Relaxed structures: F-43m ErAuSn(110) on Pbam PbZrO3(100)

3 cells of ErAuSn(110) on 1 of PbZrO3(100), with [1-1-2] along [001]; the film is strained by +3.0% and +1.1% in the plane and −1.7% along its normal. The learned potential PET-MAD placed the film on the substrate, for up to three pairs of terminations. DFT then relaxed up to 6 Å on each side of the interface, with the rest of the substrate held and the rest of the film rigid, and the same atoms of each slab alone.

The interface (30 Au, 30 Er, 84 O, 28 Pb, 30 Sn and 28 Zr atoms), relaxed in r2SCAN+rVV10:
230
Lattice="8.193 0 0 0 11.8044 0 0 0 57.6" pbc="T T F"
O 0.012 1.425 6.658
O 4.096 1.377 6.722
Zr 2.069 1.296 7.273
Zr 6.126 1.264 7.261
Pb 8.155 4.048 7.416
Pb 4.178 4.566 7.477
Pb 8.129 7.485 8.122
O 6.296 2.93 8.24
O 1.898 2.95 8.285
O 5.843 5.673 8.438
O 2.515 5.718 8.459
O 2.061 11.709 8.549
O 6.102 11.785 8.636
O 6.601 8.797 8.742
O 1.728 8.575 8.967
O 0.02 4.567 9.636
Pb 3.655 7.378 9.609
O 4.118 3.993 9.856
Zr 6.157 10.19 10.022
Zr 1.995 10.26 10.043
Zr 2.071 4.438 10.082
Zr 6.132 4.52 10.109
O 4.073 9.98 10.196
Pb 4.146 1.39 10.399
Pb 8.167 1.464 10.357
O 8.188 10.736 10.468
O 6.383 2.796 11.303
O 1.809 2.853 11.354
O 2.296 5.982 11.396
O 2.432 0.032 11.512
O 5.747 0.02 11.528
O 5.976 5.851 11.569
O 1.865 9.049 11.804
O 6.354 9.026 11.77
O 0 1.11 12.695
Pb 4.096 10.354 12.708
O 4.096 1.858 12.838
Pb 0 10.284 12.751
Zr 2.051 7.371 12.94
Zr 6.142 7.371 12.94
Zr 2.051 1.469 13.039
Zr 6.142 1.469 13.039
O 4.096 7.76 13.141
Pb 0 4.382 13.228
Pb 4.096 4.452 13.271
O 0 7.013 13.284
O 1.786 3.086 14.278
O 6.407 3.086 14.278
O 2.232 0 14.46
O 5.961 0 14.46
O 2.439 5.902 14.46
O 5.754 5.902 14.46
O 1.786 8.718 14.641
O 6.407 8.718 14.641
O 0 4.792 15.636
Pb 4.096 7.352 15.648
Pb 0 7.422 15.691
O 4.096 4.045 15.778
Zr 2.051 10.335 15.88
Zr 6.142 10.335 15.88
Zr 2.051 4.433 15.98
Zr 6.142 4.433 15.98
O 4.096 9.947 16.081
Pb 0 1.52 16.169
Pb 4.096 1.45 16.211
O 0 10.694 16.224
O 1.786 2.816 17.218
O 6.407 2.816 17.218
O 2.439 0 17.4
O 5.754 0 17.4
O 2.232 5.902 17.4
O 5.961 5.902 17.4
O 1.786 8.989 17.582
O 6.407 8.989 17.582
O 0 1.11 18.576
Pb 0 10.284 18.631
Pb 4.096 10.354 18.588
O 4.096 1.858 18.718
Zr 2.051 7.371 18.82
Zr 6.142 7.371 18.82
Zr 2.051 1.469 18.92
Zr 6.142 1.469 18.92
O 4.096 7.76 19.022
Pb 0 4.382 19.109
Pb 4.096 4.452 19.151
O 0 7.013 19.164
O 1.786 3.086 20.158
O 6.407 3.086 20.158
O 2.232 0 20.34
O 5.961 0 20.34
O 2.439 5.902 20.34
O 5.754 5.902 20.34
O 1.786 8.718 20.522
O 6.407 8.718 20.522
O 0 4.792 21.516
Pb 4.096 7.352 21.529
Pb 0 7.422 21.572
O 4.096 4.045 21.659
Zr 2.051 10.335 21.76
Zr 6.142 10.335 21.76
Zr 2.051 4.433 21.86
Zr 6.142 4.433 21.86
O 4.096 9.947 21.962
Pb 4.099 1.478 22.13
Pb 0.057 1.555 22.132
O 0.004 10.623 22.107
O 6.412 2.814 23.107
O 5.708 0.036 23.242
O 1.811 2.867 23.217
O 1.98 5.965 23.208
O 6.136 5.995 23.165
O 2.454 0.035 23.341
O 1.909 9.008 23.499
O 6.254 9.035 23.509
Pb 4.086 10.355 24.388
O 0.042 1.175 24.471
Pb 0.023 10.208 24.473
Zr 6.099 7.317 24.643
O 4.11 1.925 24.738
Zr 2.028 7.296 24.663
Zr 6.18 1.498 24.783
Zr 2.096 1.512 24.905
O 4.065 7.205 24.928
O 8.149 7.772 25.084
Pb 0.119 4.297 25.263
O 5.978 11.645 26.014
O 6.543 2.939 26.147
O 6.5 5.809 26.097
Pb 4.799 4.218 26.348
O 1.593 6.035 26.293
O 2.214 11.727 26.252
O 2.354 8.745 26.45
O 5.822 8.607 26.512
O 1.641 2.743 26.596
Pb 8.118 7.214 27.23
Pb 3.964 7.372 27.305
Zr 6.157 10.358 27.383
O 8.162 9.945 27.492
Zr 1.952 10.323 27.546
O 4.169 10.23 28.211
Er 1.721 2.626 28.627
Sn 7.209 0.419 29.722
Sn 4.609 4.18 29.78
Au 7.324 3.276 29.884
Sn 1.887 8.054 30.038
Au 1.748 0.054 30.103
Er 7.383 6.14 30.063
Au 4.665 7.057 30.152
Er 4.21 10.054 30.258
Sn 0.639 4.177 32.143
Er 6.034 2.281 32.179
Au 3.3 3.265 32.202
Sn 6.093 8.253 32.238
Er 0.629 10.147 32.154
Au 6.104 11.165 32.241
Sn 3.373 0.454 32.289
Er 3.226 6.133 32.287
Au 0.542 7.182 32.325
Sn 7.421 0.323 34.521
Er 1.929 2.251 34.522
Au 7.412 3.271 34.523
Sn 4.69 4.258 34.521
Er 7.391 6.185 34.522
Au 4.681 7.206 34.523
Sn 1.959 8.193 34.521
Er 4.66 10.12 34.522
Au 1.95 11.14 34.523
Sn 3.324 0.323 36.821
Er 6.025 2.251 36.822
Au 3.315 3.271 36.823
Sn 0.593 4.258 36.821
Er 3.294 6.185 36.822
Au 0.584 7.206 36.823
Sn 6.055 8.193 36.821
Er 0.563 10.12 36.822
Au 6.046 11.14 36.823
Sn 7.421 0.323 39.121
Er 1.929 2.251 39.122
Au 7.412 3.271 39.123
Sn 4.69 4.258 39.121
Er 7.391 6.185 39.122
Au 4.681 7.206 39.123
Sn 1.959 8.193 39.121
Er 4.66 10.12 39.122
Au 1.95 11.14 39.123
Sn 3.324 0.323 41.421
Er 6.025 2.251 41.422
Au 3.315 3.271 41.423
Sn 0.593 4.258 41.421
Er 3.294 6.185 41.422
Au 0.584 7.206 41.423
Sn 6.055 8.193 41.421
Er 0.563 10.12 41.422
Au 6.046 11.14 41.423
Sn 7.421 0.323 43.721
Er 1.929 2.251 43.723
Au 7.412 3.271 43.723
Sn 4.69 4.258 43.721
Er 7.391 6.185 43.723
Au 4.681 7.206 43.723
Sn 1.959 8.193 43.721
Er 4.66 10.12 43.723
Au 1.95 11.14 43.723
Sn 3.324 0.323 46.021
Er 6.025 2.251 46.023
Au 3.315 3.271 46.023
Sn 0.593 4.258 46.021
Er 3.294 6.185 46.023
Au 0.584 7.206 46.023
Sn 6.055 8.193 46.021
Er 0.563 10.12 46.023
Au 6.046 11.14 46.023
Au 7.435 3.286 48.347
Au 4.704 7.221 48.347
Au 1.973 11.155 48.347
Sn 7.439 0.341 48.375
Er 1.95 2.262 48.384
Sn 4.708 4.276 48.375
Er 7.412 6.197 48.384
Sn 1.977 8.211 48.375
Er 4.681 10.132 48.384
Er 6.044 2.276 50.658
Au 3.223 3.221 50.675
Er 3.313 6.211 50.658
Au 0.492 7.156 50.675
Er 0.582 10.146 50.658
Au 5.954 11.091 50.675
Sn 3.301 0.336 50.838
Sn 0.57 4.271 50.838
Sn 6.032 8.205 50.838

The strained slab of F-43m ErAuSn(110) alone (30 Au, 30 Er and 30 Sn atoms), relaxed in r2SCAN+rVV10:
90
Lattice="8.193 0 0 0 11.8044 0 0 0 34.56" pbc="T T F"
Sn 7.221 0.277 6.786
Sn 4.49 4.212 6.785
Sn 1.759 8.146 6.786
Er 1.756 2.219 6.995
Er 7.218 6.154 6.995
Er 4.486 10.088 6.995
Au 7.196 3.217 7.063
Au 4.465 7.151 7.063
Au 1.734 11.087 7.063
Sn 3.192 0.3 9.222
Er 5.869 2.199 9.227
Au 3.16 3.218 9.243
Sn 0.461 4.235 9.222
Er 3.138 6.134 9.227
Au 0.429 7.153 9.244
Sn 5.923 8.17 9.222
Er 0.407 10.068 9.227
Au 5.891 11.088 9.244
Sn 7.274 0.283 11.53
Er 1.782 2.211 11.531
Au 7.265 3.231 11.532
Sn 4.543 4.218 11.53
Er 7.244 6.146 11.531
Au 4.534 7.166 11.532
Sn 1.812 8.153 11.53
Er 4.513 10.08 11.531
Au 1.803 11.101 11.532
Sn 3.177 0.283 13.83
Er 5.878 2.211 13.831
Au 3.168 3.231 13.832
Sn 0.446 4.218 13.83
Er 3.147 6.146 13.831
Au 0.437 7.166 13.832
Sn 5.908 8.153 13.83
Er 0.416 10.08 13.831
Au 5.899 11.101 13.832
Sn 7.274 0.283 16.13
Er 1.782 2.211 16.131
Au 7.265 3.231 16.132
Sn 4.543 4.218 16.13
Er 7.244 6.146 16.131
Au 4.534 7.166 16.132
Sn 1.812 8.153 16.13
Er 4.513 10.08 16.131
Au 1.803 11.101 16.132
Sn 3.177 0.283 18.43
Er 5.878 2.211 18.431
Au 3.168 3.231 18.432
Sn 0.446 4.218 18.43
Er 3.147 6.146 18.431
Au 0.437 7.166 18.432
Sn 5.908 8.153 18.43
Er 0.416 10.08 18.431
Au 5.899 11.101 18.432
Sn 7.274 0.283 20.73
Er 1.782 2.211 20.731
Au 7.265 3.231 20.732
Sn 4.543 4.218 20.73
Er 7.244 6.146 20.731
Au 4.534 7.166 20.732
Sn 1.812 8.153 20.73
Er 4.513 10.08 20.731
Au 1.803 11.101 20.732
Sn 3.177 0.283 23.03
Er 5.878 2.211 23.032
Au 3.168 3.231 23.032
Sn 0.446 4.218 23.03
Er 3.147 6.146 23.032
Au 0.437 7.166 23.032
Sn 5.908 8.153 23.03
Er 0.416 10.08 23.032
Au 5.899 11.101 23.032
Sn 7.292 0.301 25.384
Er 1.803 2.223 25.393
Au 7.288 3.246 25.356
Sn 4.561 4.236 25.384
Er 7.265 6.157 25.393
Au 4.557 7.181 25.356
Sn 1.83 8.171 25.384
Er 4.534 10.092 25.393
Au 1.826 11.116 25.356
Er 5.897 2.236 27.667
Au 3.076 3.181 27.684
Er 3.166 6.171 27.667
Au 0.345 7.116 27.684
Er 0.435 10.106 27.667
Au 5.807 11.051 27.684
Sn 3.154 0.296 27.846
Sn 0.423 4.231 27.846
Sn 5.885 8.165 27.846

The interface (30 Au, 30 Er, 84 O, 28 Pb, 30 Sn and 28 Zr atoms), relaxed in r2SCAN+rVV10:
230
Lattice="8.193 0 0 0 11.8044 0 0 0 57.6" pbc="T T F"
O 0.007 1.377 6.646
O 4.104 1.502 6.701
Zr 2.041 1.475 7.239
Zr 6.163 1.473 7.239
Pb 8.182 10.057 7.323
Pb 4.089 4.586 7.513
O 2.058 3.02 8.35
O 6.141 3.011 8.359
O 6.246 11.742 8.435
O 1.964 11.758 8.451
O 2.587 5.87 8.642
O 5.597 5.867 8.642
O 1.409 8.964 8.625
O 6.775 8.955 8.626
Pb 8.192 7.52 9.725
Pb 4.096 7.162 9.789
O 4.095 3.99 9.988
Zr 1.996 4.463 10.027
Zr 6.194 4.461 10.026
O 8.192 4.584 9.983
Zr 2.071 10.354 9.999
Zr 6.12 10.352 10
O 4.096 9.983 10.119
Pb 8.191 1.55 10.267
Pb 4.093 1.709 10.337
O 0 10.818 10.411
O 1.896 2.721 11.256
O 6.296 2.724 11.26
O 2.292 5.879 11.511
O 5.897 5.881 11.509
O 1.703 8.872 11.527
O 6.491 8.872 11.526
O 2.407 11.7 11.572
O 5.786 11.702 11.568
O 0 1.11 12.647
Pb 0 10.284 12.703
Pb 4.096 10.354 12.66
O 4.096 1.858 12.79
Zr 2.051 7.371 12.891
Zr 6.142 7.371 12.891
Zr 2.051 1.469 12.991
Zr 6.142 1.469 12.991
O 4.096 7.76 13.093
Pb 0 4.382 13.18
Pb 4.096 4.452 13.223
O 0 7.013 13.236
O 1.786 3.086 14.23
O 6.407 3.086 14.23
O 2.232 0 14.412
O 5.961 0 14.412
O 2.439 5.902 14.412
O 5.754 5.902 14.412
O 1.786 8.718 14.593
O 6.407 8.718 14.593
O 0 4.792 15.587
Pb 0 7.422 15.643
Pb 4.096 7.352 15.6
O 4.096 4.045 15.73
Zr 2.051 10.335 15.832
Zr 6.142 10.335 15.832
Zr 2.051 4.433 15.932
Zr 6.142 4.433 15.932
O 4.096 9.947 16.033
Pb 0 1.52 16.12
Pb 4.096 1.45 16.163
O 0 10.694 16.176
O 1.786 2.816 17.17
O 6.407 2.816 17.17
O 2.439 0 17.352
O 5.754 0 17.352
O 2.232 5.902 17.352
O 5.961 5.902 17.352
O 1.786 8.989 17.533
O 6.407 8.989 17.533
O 0 1.11 18.528
Pb 4.096 10.354 18.54
Pb 0 10.284 18.583
O 4.096 1.858 18.67
Zr 2.051 7.371 18.772
Zr 6.142 7.371 18.772
Zr 2.051 1.469 18.872
Zr 6.142 1.469 18.872
O 4.096 7.76 18.974
Pb 0 4.382 19.061
Pb 4.096 4.452 19.103
O 0 7.013 19.116
O 1.786 3.086 20.11
O 6.407 3.086 20.11
O 2.232 0 20.292
O 5.961 0 20.292
O 2.439 5.902 20.292
O 5.754 5.902 20.292
O 1.786 8.718 20.474
O 6.407 8.718 20.474
O 0 4.792 21.468
Pb 0 7.422 21.523
Pb 4.096 7.352 21.481
O 4.096 4.045 21.611
Zr 2.051 10.335 21.712
Zr 6.142 10.335 21.712
Zr 2.051 4.433 21.812
Zr 6.142 4.433 21.812
O 4.096 9.947 21.914
Pb 4.133 1.417 22.084
Pb 8.109 1.553 22.1
O 8.179 10.688 22.055
O 1.781 2.868 23.123
O 2.375 0.025 23.213
O 5.785 0.039 23.226
O 6.338 2.888 23.214
O 2.447 5.912 23.177
O 5.753 5.923 23.16
O 1.796 8.967 23.364
O 6.327 8.996 23.452
Pb 4.173 10.282 24.338
O 8.137 1.116 24.415
Pb 8.166 10.393 24.411
O 4.09 1.771 24.594
Zr 6.257 7.266 24.621
Zr 1.984 7.363 24.588
Zr 2.038 1.527 24.703
O 0.022 6.794 24.698
Pb 4.09 4.598 24.758
Zr 6.116 1.515 24.896
O 4.084 7.756 24.895
O 2.443 5.8 26.044
O 5.599 5.836 26.03
O 6.121 11.528 25.967
O 2.032 11.729 26.053
O 1.649 2.815 26.266
Pb 0.394 4.846 26.266
O 1.792 8.628 26.279
O 6.354 8.536 26.353
O 6.128 2.509 26.739
Pb 4.165 7.175 27.041
Zr 2.128 10.241 27.249
Zr 6.127 10.149 27.333
O 4.104 9.903 27.495
O 0.082 10.398 27.998
Pb 0.919 1.837 28.078
Er 5.877 2.641 28.731
Sn 3.152 0.579 29.737
Sn 0.363 4.626 29.71
Au 3.077 3.549 29.778
Er 3.111 6.474 29.892
Au 0.411 7.465 29.998
Sn 5.921 8.492 30.012
Er 0.159 10.402 30.038
Au 5.807 11.745 29.99
Sn 4.567 4.52 32.021
Sn 7.281 0.788 32.139
Er 1.768 2.637 32.065
Au 7.226 3.591 32.065
Er 7.184 6.479 32.148
Sn 1.826 8.566 32.135
Er 4.479 10.447 32.127
Au 4.468 7.494 32.174
Au 1.79 11.544 32.163
Sn 3.155 0.663 34.404
Er 5.856 2.591 34.405
Au 3.146 3.611 34.406
Sn 0.424 4.598 34.404
Er 3.125 6.526 34.405
Au 0.415 7.546 34.406
Sn 5.886 8.533 34.404
Er 0.394 10.46 34.405
Au 5.877 11.481 34.406
Sn 7.252 0.663 36.704
Er 1.76 2.591 36.705
Au 7.243 3.611 36.706
Sn 4.521 4.598 36.704
Er 7.222 6.526 36.705
Au 4.512 7.546 36.706
Sn 1.79 8.533 36.704
Er 4.491 10.46 36.705
Au 1.781 11.481 36.706
Sn 3.155 0.663 39.004
Er 5.856 2.591 39.005
Au 3.146 3.611 39.006
Sn 0.424 4.598 39.004
Er 3.125 6.526 39.005
Au 0.415 7.546 39.006
Sn 5.886 8.533 39.004
Er 0.394 10.46 39.005
Au 5.877 11.481 39.006
Sn 7.252 0.663 41.304
Er 1.76 2.591 41.305
Au 7.243 3.611 41.306
Sn 4.521 4.598 41.304
Er 7.222 6.526 41.305
Au 4.512 7.546 41.306
Sn 1.79 8.533 41.304
Er 4.491 10.46 41.305
Au 1.781 11.481 41.306
Sn 3.155 0.663 43.604
Er 5.856 2.591 43.606
Au 3.146 3.611 43.606
Sn 0.424 4.598 43.604
Er 3.125 6.526 43.606
Au 0.415 7.546 43.606
Sn 5.886 8.533 43.604
Er 0.394 10.46 43.606
Au 5.877 11.481 43.606
Sn 7.252 0.663 45.904
Er 1.76 2.591 45.906
Au 7.243 3.611 45.906
Sn 4.521 4.598 45.904
Er 7.222 6.526 45.906
Au 4.512 7.546 45.906
Sn 1.79 8.533 45.904
Er 4.491 10.46 45.906
Au 1.781 11.481 45.906
Au 3.17 3.626 48.23
Au 0.439 7.561 48.23
Au 5.901 11.496 48.23
Sn 3.174 0.682 48.258
Er 5.878 2.603 48.267
Sn 0.443 4.617 48.258
Er 3.147 6.538 48.267
Sn 5.904 8.551 48.258
Er 0.415 10.472 48.267
Er 1.778 2.616 50.541
Er 7.24 6.551 50.541
Er 4.51 10.486 50.541
Au 7.151 3.561 50.558
Au 4.42 7.496 50.558
Au 1.689 11.431 50.558
Sn 7.229 0.676 50.721
Sn 4.498 4.611 50.721
Sn 1.767 8.546 50.721
